Relaxed surfaces of Pb7SnTe8 (Fm-3m)

Miller indices refer to the conventional cell with roughly a = 13.1 Å. A slab's termination, or an adsorbate's site, needn't be the most stable one. Unless it was free, the lattice is the bulk crystal's, which may come from another functional.

A (100) slab with Pb22Te24 beyond the crystal's formula (36 Pb, 2 Sn and 40 Te atoms), relaxed in r2SCAN+rVV10:
78
Lattice="9.1523 0 0 0 18.3046 0 0 0 27.4328" pbc="T T F"
Te 4.576 4.582 7.029
Te 0 9.121 7.211
Te 4.576 9.123 7.219
Te 0 13.726 7.211
Te 4.576 0.013 7.251
Te 0 4.557 7.25
Te 0 0.004 7.386
Pb 2.334 6.804 7.446
Pb 6.818 6.804 7.446
Pb 2.233 11.363 7.405
Pb 6.919 11.363 7.405
Pb 2.255 16.058 7.442
Pb 6.897 16.058 7.442
Pb 2.39 2.404 7.477
Pb 6.762 2.404 7.477
Te 4.576 13.705 7.49
Pb 4.576 0.052 10.403
Pb 0 0.17 10.449
Pb 0 4.581 10.4
Pb 4.576 9.072 10.371
Pb 0 13.711 10.363
Sn 4.576 13.686 10.419
Te 2.292 2.296 10.52
Te 6.86 2.296 10.52
Te 2.3 6.831 10.487
Te 6.852 6.831 10.487
Pb 0 8.966 10.461
Te 2.386 11.523 10.454
Te 6.766 11.523 10.454
Te 2.407 15.886 10.484
Te 6.745 15.886 10.484
Te 4.576 13.718 13.501
Te 4.576 0.003 13.732
Pb 2.348 2.362 13.717
Pb 6.804 2.362 13.717
Te 0 4.58 13.728
Te 4.576 4.597 13.746
Pb 2.288 6.864 13.716
Pb 6.864 6.864 13.716
Te 0 9.131 13.687
Te 4.576 9.148 13.705
Pb 2.228 11.366 13.716
Pb 6.925 11.366 13.716
Te 0 13.726 13.7
Pb 2.288 16.017 13.716
Pb 6.864 16.017 13.716
Te 0 0.01 13.931
Te 2.276 6.898 16.946
Te 6.877 6.898 16.946
Te 2.284 11.432 16.913
Te 6.868 11.432 16.913
Te 2.169 16.147 16.948
Te 6.983 16.147 16.948
Sn 0 0.042 17.014
Te 2.19 2.205 16.978
Te 6.962 2.205 16.978
Pb 4.576 4.763 16.972
Pb 4.576 9.147 17.033
Pb 4.576 13.559 16.984
Pb 0 13.676 17.03
Pb 4.576 0.017 17.07
Pb 0 4.657 17.062
Te 0 0.023 19.943
Pb 2.343 2.366 20.028
Pb 6.809 2.366 20.028
Pb 2.242 6.924 19.987
Pb 6.91 6.924 19.987
Pb 2.186 11.325 19.956
Pb 6.966 11.325 19.956
Te 4.576 13.724 20.047
Pb 2.321 15.975 19.99
Pb 6.831 15.975 19.99
Te 4.576 0.003 20.222
Te 0 4.605 20.213
Te 4.576 4.607 20.221
Te 4.576 9.171 20.183
Te 0 13.716 20.182
Te 0 9.146 20.403

A (100) slab (14 Pb, 2 Sn and 16 Te atoms), relaxed in RPBE with the first 16 atoms held:
32
Lattice="9.383 0 0 0 9.383 0 0 0 24.4088" pbc="T T F"
Te 4.692 0 10.527
Pb 2.346 2.346 10.527
Pb 7.037 2.346 10.527
Te 0 4.692 10.527
Te 4.692 4.692 10.491
Pb 2.346 7.037 10.527
Pb 7.037 7.037 10.527
Te 0 0 10.564
Sn 0 0 13.845
Pb 4.692 0 13.845
Te 2.32 2.32 13.845
Te 7.063 2.32 13.845
Pb 0 4.692 13.845
Pb 4.692 4.692 13.845
Te 2.32 7.063 13.845
Te 7.063 7.063 13.845
Te 2.371 2.371 7.327
Te 7.012 2.371 7.327
Te 2.371 7.012 7.327
Te 7.012 7.012 7.327
Pb 4.692 0 7.424
Pb 0 4.692 7.424
Pb 0 0 7.467
Sn 4.692 4.692 7.477
Pb 2.346 2.346 16.937
Pb 7.037 2.346 16.937
Pb 2.346 7.037 16.937
Pb 7.037 7.037 16.937
Te 0 0 16.959
Te 4.692 4.692 17.034
Te 4.692 0 17.07
Te 0 4.692 17.07

A (100) slab (14 Pb, 2 Sn and 16 Te atoms), relaxed in RPBE with the first 16 atoms held:
32
Lattice="9.383 0 0 0 9.383 0 0 0 24.4088" pbc="T T F"
Te 2.371 2.371 6.077
Te 7.012 2.371 6.077
Te 2.371 7.012 6.077
Te 7.012 7.012 6.077
Pb 0 0 6.217
Pb 4.692 0 6.174
Pb 0 4.692 6.174
Sn 4.692 4.692 6.227
Te 4.692 4.692 9.241
Te 0 0 9.314
Te 4.692 0 9.277
Pb 2.346 2.346 9.277
Pb 7.037 2.346 9.277
Te 0 4.692 9.277
Pb 2.346 7.037 9.277
Pb 7.037 7.037 9.277
Te 2.319 2.319 12.843
Te 7.064 2.319 12.843
Te 2.319 7.064 12.843
Te 7.064 7.064 12.843
Pb 4.692 0 13.041
Pb 0 4.692 13.041
Pb 4.692 4.692 13.043
Sn 0 0 13.073
Pb 2.349 2.349 15.904
Pb 7.034 2.349 15.904
Pb 2.349 7.034 15.904
Pb 7.034 7.034 15.904
Te 0 0 16.082
Te 4.692 4.692 16.148
Te 4.692 0 16.167
Te 0 4.692 16.167

A (100) slab with O added as an adsorbate (1 O, 14 Pb, 2 Sn and 16 Te atoms), relaxed in RPBE with the first 16 atoms held:
33
Lattice="9.383 0 0 0 9.383 0 0 0 24.4088" pbc="T T F"
Te 4.692 0 6.089
Te 0 4.692 6.089
Te 4.692 4.692 6.124
Te 0 0 6.199
Pb 2.346 2.346 6.222
Pb 7.037 2.346 6.222
Pb 2.346 7.037 6.222
Pb 7.037 7.037 6.222
Sn 0 0 9.314
Pb 4.692 0 9.314
Te 2.32 2.32 9.314
Te 7.063 2.32 9.314
Pb 0 4.692 9.314
Pb 4.692 4.692 9.314
Te 2.32 7.063 9.314
Te 7.063 7.063 9.314
Te 0.007 0.11 12.726
Te 0.004 4.592 12.76
Te 4.701 9.29 12.916
Te 4.702 4.813 13.023
Pb 2.07 7.07 13.041
Pb 7.157 7.062 12.971
Pb 2.473 2.373 13.05
Pb 6.824 2.379 13.094
Pb 0.051 0.366 15.816
Pb 0.069 4.384 15.846
Pb 4.914 9.193 15.997
Te 2.473 2.347 16.148
Sn 4.959 5.083 16.051
Te 7.348 7.025 16.095
Te 7.013 2.31 16.226
Te 1.853 7.036 16.247
O 3.882 6.955 16.329

A (100) slab with O added as an adsorbate (1 O, 14 Pb, 2 Sn and 16 Te atoms), relaxed in RPBE with the first 16 atoms held:
33
Lattice="9.383 0 0 0 9.383 0 0 0 24.4088" pbc="T T F"
Te 4.692 0 6.089
Te 0 4.692 6.089
Te 4.692 4.692 6.124
Te 0 0 6.199
Pb 2.346 2.346 6.222
Pb 7.037 2.346 6.222
Pb 2.346 7.037 6.222
Pb 7.037 7.037 6.222
Sn 0 0 9.314
Pb 4.692 0 9.314
Te 2.32 2.32 9.314
Te 7.063 2.32 9.314
Pb 0 4.692 9.314
Pb 4.692 4.692 9.314
Te 2.32 7.063 9.314
Te 7.063 7.063 9.314
Te 9.377 9.063 12.596
Te 9.373 4.701 12.946
Te 4.681 0.035 12.963
Te 4.686 4.496 13.106
Pb 2.474 7.063 13.073
Pb 6.897 7.066 13.075
Pb 2.197 2.393 13.41
Pb 7.176 2.39 13.415
O 9.378 0.987 14.161
Pb 4.685 0.211 16.049
Pb 9.381 4.921 16.014
Sn 4.692 5.016 16.059
Te 2.353 7.107 16.167
Te 7.014 7.107 16.171
Pb 9.379 0.438 16.408
Te 2.41 2.484 16.514
Te 6.96 2.481 16.517

A (100) slab with O added as an adsorbate (1 O, 14 Pb, 2 Sn and 16 Te atoms), relaxed in RPBE with the first 16 atoms held:
33
Lattice="9.383 0 0 0 9.383 0 0 0 24.4088" pbc="T T F"
Te 4.692 0 6.089
Te 0 4.692 6.089
Te 4.692 4.692 6.124
Te 0 0 6.199
Pb 2.346 2.346 6.222
Pb 7.037 2.346 6.222
Pb 2.346 7.037 6.222
Pb 7.037 7.037 6.222
Sn 0 0 9.314
Pb 4.692 0 9.314
Te 2.32 2.32 9.314
Te 7.063 2.32 9.314
Pb 0 4.692 9.314
Pb 4.692 4.692 9.314
Te 2.32 7.063 9.314
Te 7.063 7.063 9.314
Te 4.721 0.079 12.765
Te 4.684 4.589 12.784
Te 0.021 4.781 12.91
Te 9.372 9.289 12.926
Pb 7.17 2.336 13.009
Pb 2.454 7.04 12.972
Pb 2.14 2.303 13.051
Pb 6.781 6.987 13.1
Sn 4.747 4.321 15.782
Pb 4.805 0.271 15.85
Pb 0.25 4.946 16.012
Pb 0.276 9.114 16.025
Te 7.109 2.436 16.119
Te 2.672 7.044 16.087
Te 2.39 2.371 16.194
Te 6.535 6.931 16.294
O 8.551 7.049 16.415

A (100) slab with O added as an adsorbate (1 O, 14 Pb, 2 Sn and 16 Te atoms), relaxed in RPBE with the first 16 atoms held:
33
Lattice="9.383 0 0 0 9.383 0 0 0 24.4088" pbc="T T F"
Te 4.692 0 6.089
Te 0 4.692 6.089
Te 4.692 4.692 6.124
Te 0 0 6.199
Pb 2.346 2.346 6.222
Pb 7.037 2.346 6.222
Pb 2.346 7.037 6.222
Pb 7.037 7.037 6.222
Sn 0 0 9.314
Pb 4.692 0 9.314
Te 2.32 2.32 9.314
Te 7.063 2.32 9.314
Pb 0 4.692 9.314
Pb 4.692 4.692 9.314
Te 2.32 7.063 9.314
Te 7.063 7.063 9.314
Te 0.049 9.357 12.693
Te 4.662 0.048 12.844
Te 9.359 4.745 12.839
Pb 2.305 2.374 13.025
Pb 7.004 2.379 13.034
Pb 2.287 7.095 13.021
Pb 6.991 7.054 13.033
Te 4.763 4.64 13.062
Pb 0.018 9.273 15.798
Pb 0.022 4.639 15.916
Pb 4.74 9.347 15.914
Te 2.27 2.456 16.123
Sn 4.482 4.8 16.113
Te 6.97 7.137 16.127
Te 2.174 7.232 16.2
Te 7.148 2.259 16.267
O 5.826 3.538 17.023

A (100) slab (14 Pb, 2 Sn and 16 Te atoms), relaxed in RPBE with the first 16 atoms held:
32
Lattice="9.383 0 0 0 9.383 0 0 0 24.4088" pbc="T T F"
Te 4.692 0 6.089
Te 0 4.692 6.089
Te 4.692 4.692 6.124
Te 0 0 6.199
Pb 2.346 2.346 6.222
Pb 7.037 2.346 6.222
Pb 2.346 7.037 6.222
Pb 7.037 7.037 6.222
Sn 0 0 9.314
Pb 4.692 0 9.314
Te 2.32 2.32 9.314
Te 7.063 2.32 9.314
Pb 0 4.692 9.314
Pb 4.692 4.692 9.314
Te 2.32 7.063 9.314
Te 7.063 7.063 9.314
Te 4.655 0.011 12.853
Te 9.339 0.011 12.856
Te 4.65 4.704 12.913
Te 9.35 4.701 12.853
Pb 7.112 2.346 13.053
Pb 2.404 2.351 13.074
Pb 2.411 7.046 13.075
Pb 7.106 7.05 13.052
Pb 0.164 0 15.933
Pb 4.811 0.004 15.928
Pb 0.144 4.688 15.931
Sn 4.876 4.695 15.902
Te 2.309 2.343 16.181
Te 6.948 2.412 16.169
Te 6.952 6.991 16.164
Te 2.306 7.053 16.187

A (100) slab with CO added as an adsorbate (1 C, 1 O, 14 Pb, 2 Sn and 16 Te atoms), relaxed in RPBE with the first 16 atoms held:
34
Lattice="9.383 0 0 0 9.383 0 0 0 24.4088" pbc="T T F"
Te 4.692 0 6.089
Te 0 4.692 6.089
Te 4.692 4.692 6.124
Te 0 0 6.199
Pb 2.346 2.346 6.222
Pb 7.037 2.346 6.222
Pb 2.346 7.037 6.222
Pb 7.037 7.037 6.222
Sn 0 0 9.314
Pb 4.692 0 9.314
Te 2.32 2.32 9.314
Te 7.063 2.32 9.314
Pb 0 4.692 9.314
Pb 4.692 4.692 9.314
Te 2.32 7.063 9.314
Te 7.063 7.063 9.314
Te 4.689 9.362 12.843
Te 9.381 9.355 12.845
Te 4.689 4.666 12.909
Te 9.381 4.668 12.851
Pb 2.334 7.105 13.047
Pb 7.04 7.106 13.048
Pb 2.34 2.41 13.067
Pb 7.035 2.409 13.068
Pb 4.687 0.142 15.92
Pb 9.38 0.171 15.921
Pb 9.378 4.809 15.935
Sn 4.689 4.883 15.896
Te 2.338 2.32 16.176
Te 7.041 2.32 16.176
Te 2.397 6.966 16.162
Te 6.981 6.966 16.162
C 0.001 5.607 19.943
O 0.008 6.213 20.908

A (100) slab with CO added as an adsorbate (1 C, 1 O, 14 Pb, 2 Sn and 16 Te atoms), relaxed in RPBE with the first 16 atoms held:
34
Lattice="9.383 0 0 0 9.383 0 0 0 24.4088" pbc="T T F"
Te 2.371 2.371 6.077
Te 7.012 2.371 6.077
Te 2.371 7.012 6.077
Te 7.012 7.012 6.077
Pb 0 0 6.217
Pb 4.692 0 6.174
Pb 0 4.692 6.174
Sn 4.692 4.692 6.227
Te 4.692 4.692 9.241
Te 0 0 9.314
Te 4.692 0 9.277
Pb 2.346 2.346 9.277
Pb 7.037 2.346 9.277
Te 0 4.692 9.277
Pb 2.346 7.037 9.277
Pb 7.037 7.037 9.277
Te 2.267 2.309 12.849
Te 7.006 2.348 12.839
Te 7.005 7.05 12.84
Te 2.267 7.089 12.858
Pb 4.748 0.009 13.04
Pb 0.049 4.703 13.04
Pb 4.775 4.703 13.038
Sn 0.092 0.009 13.068
Pb 2.446 2.362 15.91
Pb 7.133 2.364 15.901
Pb 2.447 7.048 15.927
Pb 7.133 7.046 15.902
Te 9.337 0.01 16.085
Te 4.645 4.7 16.147
Te 4.644 0.01 16.167
Te 9.331 4.7 16.167
C 2.289 8.325 20.027
O 2.283 9.171 20.79

A (100) slab with N added as an adsorbate (1 N, 14 Pb, 2 Sn and 16 Te atoms), relaxed in RPBE with the first 16 atoms held:
33
Lattice="9.383 0 0 0 9.383 0 0 0 24.4088" pbc="T T F"
Te 4.692 0 6.089
Te 0 4.692 6.089
Te 4.692 4.692 6.124
Te 0 0 6.199
Pb 2.346 2.346 6.222
Pb 7.037 2.346 6.222
Pb 2.346 7.037 6.222
Pb 7.037 7.037 6.222
Sn 0 0 9.314
Pb 4.692 0 9.314
Te 2.32 2.32 9.314
Te 7.063 2.32 9.314
Pb 0 4.692 9.314
Pb 4.692 4.692 9.314
Te 2.32 7.063 9.314
Te 7.063 7.063 9.314
Te 5.321 4.696 12.592
Te 4.765 0.002 13.033
Te 0.076 4.689 13.025
Te 0.33 0.003 13.093
Pb 7.228 2.139 13.147
Pb 7.229 7.245 13.15
Pb 2.548 2.655 13.508
Pb 2.551 6.724 13.515
N 3.873 4.687 14.1
Sn 4.6 4.68 16.108
Pb 9.352 4.688 16.093
Pb 0.103 9.376 16.11
Pb 4.698 9.377 16.088
Te 6.809 2.506 16.234
Te 6.806 6.876 16.235
Te 2.249 2.318 16.607
Te 2.242 7.051 16.614

A (100) slab with N added as an adsorbate (1 N, 14 Pb, 2 Sn and 16 Te atoms), relaxed in RPBE with the first 16 atoms held:
33
Lattice="9.383 0 0 0 9.383 0 0 0 24.4088" pbc="T T F"
Te 4.692 0 6.089
Te 0 4.692 6.089
Te 4.692 4.692 6.124
Te 0 0 6.199
Pb 2.346 2.346 6.222
Pb 7.037 2.346 6.222
Pb 2.346 7.037 6.222
Pb 7.037 7.037 6.222
Sn 0 0 9.314
Pb 4.692 0 9.314
Te 2.32 2.32 9.314
Te 7.063 2.32 9.314
Pb 0 4.692 9.314
Pb 4.692 4.692 9.314
Te 2.32 7.063 9.314
Te 7.063 7.063 9.314
Te 0.008 5.375 12.614
Te 0.006 0.003 12.957
Te 4.699 0.322 12.982
Te 4.693 4.707 13.017
Pb 2.586 7.232 13.124
Pb 6.812 7.229 13.12
Pb 1.998 2.569 13.459
Pb 7.415 2.572 13.474
N 0.02 3.868 14.051
Pb 0.034 0.017 16.045
Pb 4.724 0.013 16.019
Sn 4.715 4.778 15.979
Te 2.398 6.809 16.209
Te 7.015 6.794 16.208
Pb 0.019 4.564 16.267
Te 2.382 2.126 16.52
Te 7.046 2.136 16.536

A (100) slab with N added as an adsorbate (1 N, 14 Pb, 2 Sn and 16 Te atoms), relaxed in RPBE with the first 16 atoms held:
33
Lattice="9.383 0 0 0 9.383 0 0 0 24.4088" pbc="T T F"
Te 4.692 0 6.089
Te 0 4.692 6.089
Te 4.692 4.692 6.124
Te 0 0 6.199
Pb 2.346 2.346 6.222
Pb 7.037 2.346 6.222
Pb 2.346 7.037 6.222
Pb 7.037 7.037 6.222
Sn 0 0 9.314
Pb 4.692 0 9.314
Te 2.32 2.32 9.314
Te 7.063 2.32 9.314
Pb 0 4.692 9.314
Pb 4.692 4.692 9.314
Te 2.32 7.063 9.314
Te 7.063 7.063 9.314
Te 0.122 0.032 12.725
Te 4.585 0.03 12.721
Te 9.275 4.719 12.944
Pb 7.044 7.187 12.942
Pb 7.034 2.092 13.013
Te 4.82 4.718 12.985
Pb 2.346 2.525 13.067
Pb 2.342 6.827 13.052
Pb 0.383 0.095 15.808
Pb 4.361 0.079 15.804
Sn 5.178 4.998 16.031
Pb 9.016 4.942 16.08
Te 7.017 7.424 16.07
Te 7.027 1.871 16.25
Te 2.359 2.505 16.158
Te 2.378 7.044 16.225
N 6.95 3.887 16.478

A (100) slab with N added as an adsorbate (1 N, 14 Pb, 2 Sn and 16 Te atoms, net moment 0.3 μB), relaxed in RPBE with the first 16 atoms held:
33
Lattice="9.383 0 0 0 9.383 0 0 0 24.4088" pbc="T T F"
Te 4.692 0 6.089
Te 0 4.692 6.089
Te 4.692 4.692 6.124
Te 0 0 6.199
Pb 2.346 2.346 6.222
Pb 7.037 2.346 6.222
Pb 2.346 7.037 6.222
Pb 7.037 7.037 6.222
Sn 0 0 9.314
Pb 4.692 0 9.314
Te 2.32 2.32 9.314
Te 7.063 2.32 9.314
Pb 0 4.692 9.314
Pb 4.692 4.692 9.314
Te 2.32 7.063 9.314
Te 7.063 7.063 9.314
Te 0.116 4.642 12.735
Te 4.602 4.654 12.76
Te 4.815 9.34 12.942
Pb 2.378 2.163 13.021
Pb 7.08 6.926 12.971
Te 9.291 9.363 13.025
Pb 7.068 2.586 13.067
Pb 2.362 7.248 13.052
Sn 4.364 4.586 15.726
Pb 0.343 4.592 15.811
Te 2.467 2.242 16.136
Te 7.038 6.615 16.081
Pb 5.057 9.155 16.11
Te 2.434 6.88 16.206
Pb 8.972 9.149 16.17
Te 6.983 2.889 16.308
N 7.012 0.882 16.554

A (100) slab with C added as an adsorbate (1 C, 14 Pb, 2 Sn and 16 Te atoms, net moment 1.4 μB), relaxed in RPBE with the first 16 atoms held:
33
Lattice="9.383 0 0 0 9.383 0 0 0 24.4088" pbc="T T F"
Te 4.692 0 6.089
Te 0 4.692 6.089
Te 4.692 4.692 6.124
Te 0 0 6.199
Pb 2.346 2.346 6.222
Pb 7.037 2.346 6.222
Pb 2.346 7.037 6.222
Pb 7.037 7.037 6.222
Sn 0 0 9.314
Pb 4.692 0 9.314
Te 2.32 2.32 9.314
Te 7.063 2.32 9.314
Pb 0 4.692 9.314
Pb 4.692 4.692 9.314
Te 2.32 7.063 9.314
Te 7.063 7.063 9.314
Te 5.416 4.693 12.584
Te 4.669 0.006 13.126
Te 0.249 0.01 13.165
Te 9.367 4.702 13.159
Pb 7.216 2.101 13.313
Pb 7.217 7.298 13.306
Pb 2.507 2.689 13.64
Pb 2.511 6.702 13.633
C 3.931 4.696 14.044
Pb 4.656 0.018 16.195
Sn 4.611 4.705 16.167
Pb 9.311 4.693 16.236
Pb 0.071 9.376 16.227
Te 6.793 2.475 16.369
Te 6.792 6.936 16.364
Te 2.189 2.34 16.703
Te 2.189 7.054 16.703

A (100) slab with C added as an adsorbate (1 C, 14 Pb, 2 Sn and 16 Te atoms, net moment 1 μB), relaxed in RPBE with the first 16 atoms held:
33
Lattice="9.383 0 0 0 9.383 0 0 0 24.4088" pbc="T T F"
Te 4.692 0 6.089
Te 0 4.692 6.089
Te 4.692 4.692 6.124
Te 0 0 6.199
Pb 2.346 2.346 6.222
Pb 7.037 2.346 6.222
Pb 2.346 7.037 6.222
Pb 7.037 7.037 6.222
Sn 0 0 9.314
Pb 4.692 0 9.314
Te 2.32 2.32 9.314
Te 7.063 2.32 9.314
Pb 0 4.692 9.314
Pb 4.692 4.692 9.314
Te 2.32 7.063 9.314
Te 7.063 7.063 9.314
Te 0.01 5.377 12.604
Te 4.698 0.234 13.165
Te 4.683 4.608 13.204
Te 9.38 9.303 13.217
Pb 2.594 7.208 13.318
Pb 6.8 7.208 13.304
Pb 2.073 2.434 13.677
Pb 7.33 2.437 13.671
C 0.011 3.841 13.973
Sn 4.694 4.743 16.173
Pb 0.015 4.514 16.283
Te 7.019 6.799 16.35
Pb 9.379 9.338 16.293
Pb 4.704 9.366 16.262
Te 2.371 6.803 16.363
Te 2.355 2.116 16.731
Te 7.031 2.127 16.725

A (100) slab with C added as an adsorbate (1 C, 14 Pb, 2 Sn and 16 Te atoms, net moment 1.5 μB), relaxed in RPBE with the first 16 atoms held:
33
Lattice="9.383 0 0 0 9.383 0 0 0 24.4088" pbc="T T F"
Te 4.692 0 6.089
Te 0 4.692 6.089
Te 4.692 4.692 6.124
Te 0 0 6.199
Pb 2.346 2.346 6.222
Pb 7.037 2.346 6.222
Pb 2.346 7.037 6.222
Pb 7.037 7.037 6.222
Sn 0 0 9.314
Pb 4.692 0 9.314
Te 2.32 2.32 9.314
Te 7.063 2.32 9.314
Pb 0 4.692 9.314
Pb 4.692 4.692 9.314
Te 2.32 7.063 9.314
Te 7.063 7.063 9.314
Te 4.711 4.733 12.795
Te 9.364 4.719 12.784
Te 4.658 0.034 12.923
Te 0.041 0.051 12.98
Pb 2.299 7.051 12.997
Pb 7.002 2.318 13.064
Pb 7.063 6.978 13.08
Pb 2.377 2.382 13.179
C 2.467 3.04 15.555
Sn 4.282 4.455 15.738
Pb 0.376 4.429 15.847
Pb 4.93 9.105 15.99
Pb 9.058 9.201 16.027
Te 2.398 6.938 16.119
Te 6.978 2.302 16.174
Te 7.044 6.752 16.195
Te 2.35 1.576 17.029

A (511) slab (35 Pb, 5 Sn and 40 Te atoms), relaxed in r2SCAN+rVV10 with the first 28 atoms held:
80
Lattice="9.1523 0 0 -4.5761 23.7784 0 0 0 26.8747" pbc="T T F"
Te 0 18.504 11.536
Te 2.313 6.581 11.562
Te 6.84 6.581 11.562
Te 4.576 18.494 11.569
Pb 0 8.807 12.192
Pb 4.576 8.807 12.192
Pb -2.288 20.696 12.192
Pb 2.288 20.696 12.192
Te 2.313 11.032 12.821
Te 6.84 11.032 12.821
Te 0 22.898 12.815
Te 4.576 22.888 12.848
Pb 2.288 1.321 13.437
Pb 6.864 1.321 13.437
Pb 0 13.21 13.437
Sn 4.576 13.21 13.437
Te 4.576 3.532 14.027
Te 0 3.523 14.06
Te -2.313 15.388 14.053
Te 2.313 15.388 14.053
Pb 2.288 5.724 14.683
Pb 6.864 5.724 14.683
Pb 0 17.614 14.683
Pb 4.576 17.614 14.683
Te 0 7.917 15.339
Te 4.576 7.926 15.306
Te -2.313 19.839 15.312
Te 2.313 19.839 15.312
Pb 6.856 3.347 7.439
Pb -0.009 15.264 7.419
Te -0.011 5.251 7.792
Te -2.237 17.209 7.836
Te 2.236 17.201 7.835
Te 4.544 5.204 7.891
Pb 6.852 7.273 8.598
Sn 0.002 19.158 8.626
Pb 2.251 7.519 8.694
Pb 4.539 19.444 8.693
Te 4.558 9.653 9.093
Te -2.293 21.537 9.113
Te 2.281 21.556 9.136
Te -0.011 9.658 9.151
Pb 2.321 11.714 9.862
Pb 6.797 11.756 9.885
Pb 4.6 23.582 9.883
Pb -0.067 23.652 9.878
Te -0.012 14.097 10.225
Te 6.823 2.23 10.253
Te 2.318 2.199 10.406
Te 4.571 14.039 10.504
Sn 4.516 4.318 10.74
Pb 0.033 4.376 10.759
Pb -2.326 16.25 10.77
Pb 2.315 16.256 10.783
Pb 2.253 10.16 16.127
Pb 6.901 10.167 16.144
Pb 0.042 22.049 16.131
Sn 4.528 22.082 16.125
Te 6.889 0.452 16.471
Te -0.003 12.369 16.464
Te 2.269 0.419 16.624
Te 4.575 12.328 16.621
Pb -0.034 2.809 17.018
Pb 4.649 2.783 16.959
Pb -2.244 14.638 16.991
Pb 2.258 14.687 17.015
Te 2.26 4.883 17.745
Te -0.005 16.772 17.744
Te 4.567 16.752 17.747
Te 6.9 4.896 17.765
Sn 0.058 6.961 18.125
Pb 2.311 18.885 18.18
Pb 4.577 7.251 18.294
Pb -2.308 19.134 18.277
Te 4.546 21.216 18.986
Te 2.259 9.239 19.061
Te 6.874 9.251 19.067
Te -0.013 21.162 19.081
Pb 4.572 11.139 19.437
Pb -2.285 23.069 19.437

A (310) slab (35 Pb, 5 Sn and 40 Te atoms), relaxed in r2SCAN+rVV10 with the first 40 atoms held:
80
Lattice="12.9433 0 0 0 20.4651 0 0 0 26.6991" pbc="T T F"
Pb 0 2.047 11.303
Te 3.236 2.047 11.303
Pb 6.472 2.047 11.303
Te 9.707 2.047 11.303
Pb 0 12.279 11.303
Te 3.271 12.279 11.303
Sn 6.472 12.279 11.303
Te 9.673 12.279 11.303
Te 0 5.127 12.293
Pb 3.236 5.116 12.326
Pb 9.707 5.116 12.326
Pb 3.236 15.349 12.326
Te 6.472 15.316 12.315
Pb 9.707 15.349 12.326
Te 0 15.382 12.337
Te 6.472 5.105 12.359
Pb 0 8.186 13.35
Te 3.236 8.186 13.35
Pb 6.472 8.186 13.35
Te 9.707 8.186 13.35
Sn 0 18.419 13.35
Te 3.201 18.419 13.35
Pb 6.472 18.419 13.35
Te 9.742 18.419 13.35
Te 6.472 11.267 14.34
Te 0 0.99 14.362
Pb 3.236 1.023 14.373
Pb 9.707 1.023 14.373
Te 6.472 1.056 14.384
Te 0 11.245 14.406
Pb 3.236 11.256 14.373
Pb 9.707 11.256 14.373
Pb 0 4.093 15.396
Te 3.271 4.093 15.396
Sn 6.472 4.093 15.396
Te 9.673 4.093 15.396
Pb 0 14.326 15.396
Te 3.236 14.326 15.396
Pb 6.472 14.326 15.396
Te 9.707 14.326 15.396
Te 3.264 0.09 7.202
Te 9.679 0.09 7.202
Pb 0 0.213 7.51
Sn 6.472 0.226 7.522
Te 0 3.121 8.304
Te 6.472 3.061 8.28
Pb 3.226 2.978 8.355
Pb 9.717 2.978 8.355
Te 3.203 6.119 9.37
Te 9.74 6.119 9.37
Sn 0 6.21 9.536
Pb 6.472 6.201 9.521
Pb 3.23 19.664 10.057
Pb 9.713 19.664 10.057
Te 6.472 19.492 10.203
Te 0 9.164 10.331
Te 6.472 9.229 10.349
Te 0 19.469 10.28
Pb 3.241 9.103 10.463
Pb 9.703 9.103 10.463
Pb 3.235 17.502 16.225
Pb 9.708 17.502 16.225
Te 0 17.439 16.272
Te 6.472 17.414 16.344
Te 6.472 7.058 16.416
Te 0 7.124 16.45
Pb 3.235 6.939 16.632
Pb 9.708 6.939 16.632
Pb 0 20.417 17.215
Pb 6.472 20.417 17.216
Te 3.237 0.029 17.355
Te 9.707 0.029 17.355
Te 6.472 3.084 18.332
Pb 3.235 3.165 18.334
Pb 9.708 3.165 18.334
Te 0 3.066 18.404
Pb 0 5.962 19.231
Pb 6.472 5.959 19.218
Te 3.237 6.076 19.511
Te 9.707 6.076 19.511

A (310) slab (35 Pb, 5 Sn and 40 Te atoms), relaxed in r2SCAN+rVV10 with the first 40 atoms held:
80
Lattice="12.9433 0 0 0 20.4651 0 0 0 26.743" pbc="T T F"
Te 0 0.99 11.303
Pb 3.236 1.023 11.314
Pb 9.707 1.023 11.314
Te 6.472 1.056 11.325
Te 0 11.245 11.347
Pb 3.236 11.256 11.314
Te 6.472 11.267 11.281
Pb 9.707 11.256 11.314
Pb 0 4.093 12.337
Te 3.271 4.093 12.337
Sn 6.472 4.093 12.337
Te 9.673 4.093 12.337
Pb 0 14.326 12.337
Te 3.236 14.326 12.337
Pb 6.472 14.326 12.337
Te 9.707 14.326 12.337
Te 6.472 7.13 13.35
Te 0 17.406 13.328
Te 0 7.196 13.372
Pb 3.236 7.163 13.361
Pb 9.707 7.163 13.361
Pb 3.236 17.395 13.361
Te 6.472 17.384 13.393
Pb 9.707 17.395 13.361
Pb 0 0 14.384
Te 3.236 0 14.384
Pb 6.472 0 14.384
Te 9.707 0 14.384
Sn 0 10.233 14.384
Te 3.201 10.233 14.384
Pb 6.472 10.233 14.384
Te 9.742 10.233 14.384
Te 0 3.059 15.44
Pb 3.236 3.07 15.407
Te 6.472 3.081 15.374
Pb 9.707 3.07 15.407
Te 0 13.269 15.396
Pb 3.236 13.302 15.407
Te 6.472 13.335 15.418
Pb 9.707 13.302 15.407
Te 0 9.325 7.205
Te 6.472 9.372 7.231
Pb 3.23 9.41 7.487
Pb 9.713 9.41 7.487
Te 3.27 12.298 8.305
Te 9.674 12.298 8.305
Pb 0 12.206 8.415
Sn 6.472 12.162 8.409
Te 6.472 15.311 9.376
Te 0 15.378 9.392
Pb 3.243 15.412 9.489
Pb 9.7 15.412 9.489
Pb 0 8.416 10.071
Pb 6.472 8.402 10.077
Te 3.235 8.208 10.254
Te 9.708 8.208 10.254
Te 3.202 18.402 10.364
Te 9.741 18.402 10.364
Sn 0 18.285 10.515
Pb 6.472 18.293 10.512
Pb 0 6.229 16.234
Pb 6.472 6.23 16.233
Te 3.237 6.155 16.384
Te 9.707 6.155 16.384
Te 3.268 16.326 16.473
Te 9.676 16.326 16.473
Pb 0 16.127 16.624
Sn 6.472 16.108 16.667
Pb 3.235 9.164 17.227
Pb 9.708 9.164 17.227
Te 0 9.276 17.258
Te 6.472 9.253 17.337
Pb 0 12.379 18.349
Pb 6.472 12.363 18.344
Te 3.236 12.264 18.442
Te 9.708 12.264 18.442
Pb 3.228 15.167 19.241
Pb 9.715 15.167 19.241
Te 0 15.296 19.502
Te 6.472 15.309 19.451
